Relaxed crystal structures

Li2TeO4 (P2/c), relaxed in r2SCAN:
{"group": "P2/c", "cell": {"a": 5.374, "b": 5.929, "c": 5.191, "beta": 114.33}, "sites": [["Te", "2e", 0, 0.1496, 0.25], ["O", "4g", 0.2026, 0.8971, 0.5124], ["O", "4g", 0.2583, 0.3545, 0.4769], ["Li", "4g", 0.3372, 0.6523, 0.373]]}

Li2TeO4 (P2/c), relaxed in r2SCAN:
{"group": "P2/c", "cell": {"a": 5.099, "b": 5.891, "c": 5.181, "beta": 105.71}, "sites": [["Te", "2e", 0, 0.1422, 0.25], ["O", "4g", 0.2012, 0.8881, 0.4775], ["O", "4g", 0.2348, 0.3655, 0.4389], ["Li", "2e", 0, 0.6192, 0.25], ["Li", "2f", 0.5, 0.5049, 0.25]]}

Li2TeO4 (C2/c), relaxed in r2SCAN:
{"group": "C2/c", "cell": {"a": 5.706, "b": 11.687, "c": 5.094, "beta": 117.43}, "sites": [["Te", "4e", 0, 0.0764, 0.25], ["O", "8f", 0.7968, 0.9488, 0.3226], ["O", "8f", 0.7606, 0.1808, 0.2614], ["Li", "8f", 0.89, 0.3281, 0.4624]]}

Li2TeO4 (P2), relaxed in r2SCAN:
{"group": "P2", "cell": {"a": 5.276, "b": 6.073, "c": 5.077, "beta": 111.15}, "sites": [["Te", "1a", 0, 0.15, 0], ["Te", "1b", 0, 0.8553, 0.5], ["O", "2e", 0.2168, 0.9064, 0.2589], ["O", "2e", 0.2064, 0.1029, 0.7496], ["O", "2e", 0.2337, 0.3492, 0.2415], ["O", "2e", 0.2397, 0.6487, 0.7244], ["Li", "2e", 0.3552, 0.6276, 0.1457], ["Li", "1b", 0, 0.3977, 0.5], ["Li", "1d", 0.5, 0.1631, 0.5]]}

Li2SnTeO6 (C2), relaxed in r2SCAN:
{"group": "C2", "cell": {"a": 5.333, "b": 9.07, "c": 5.276, "beta": 113.99}, "sites": [["Sn", "2a", 0, 0.167, 0], ["Te", "2a", 0, 0.8287, 0], ["O", "4c", 0.2218, 0.9892, 0.2343], ["O", "4c", 0.282, 0.3252, 0.2147], ["O", "4c", 0.2551, 0.6811, 0.2208], ["Li", "4c", 0.6559, 0.996, 0.3535]]}

Li2TeO4 (P-1), relaxed in r2SCAN:
{"group": "P-1", "cell": {"a": 5.412, "b": 5.967, "c": 5.144, "alpha": 90.25, "beta": 84.37, "gamma": 66.25}, "sites": [["Te", "2i", -0.0116, 0.1534, 0.251], ["O", "2i", 0.2167, 0.8284, 0.4022], ["O", "2i", 0.1952, 0.0421, 0.9033], ["O", "2i", 0.2311, 0.2684, 0.3563], ["O", "2i", 0.2781, 0.5572, 0.8416], ["Li", "2i", 0.3349, 0.5033, 0.203], ["Li", "2i", 0.3654, 0.2298, 0.6867]]}

Li2TeO4 (C2/c), relaxed in r2SCAN:
{"group": "C2/c", "cell": {"a": 9.922, "b": 5.82, "c": 5.159, "beta": 87.42}, "sites": [["Te", "4e", 0, 0.1527, 0.25], ["O", "8f", 0.1019, 0.8947, 0.4162], ["O", "8f", 0.1329, 0.3484, 0.3561], ["Li", "8f", 0.1878, 0.6422, 0.2087]]}

Li2TeO4 (P21/c), relaxed in r2SCAN:
{"group": "P2_1/c", "cell": {"a": 5.83, "b": 5.253, "c": 5.345, "beta": 116.95}, "sites": [["Te", "2a", 0, 0, 0], ["O", "4e", 0.0787, 0.303, 0.2387], ["O", "4e", 0.3541, 0.941, 0.1873], ["Li", "4e", 0.4634, 0.2497, 0.4699]]}

Li2TeO4 (C2/c), relaxed in LDA:
{"group": "C2/c", "cell": {"a": 5.638, "b": 11.533, "c": 5.052, "beta": 117.74}, "sites": [["Te", "4e", 0, 0.0776, 0.25], ["O", "8f", 0.793, 0.9485, 0.3191], ["O", "8f", 0.7575, 0.183, 0.2607], ["Li", "8f", 0.8892, 0.3282, 0.4634]]}
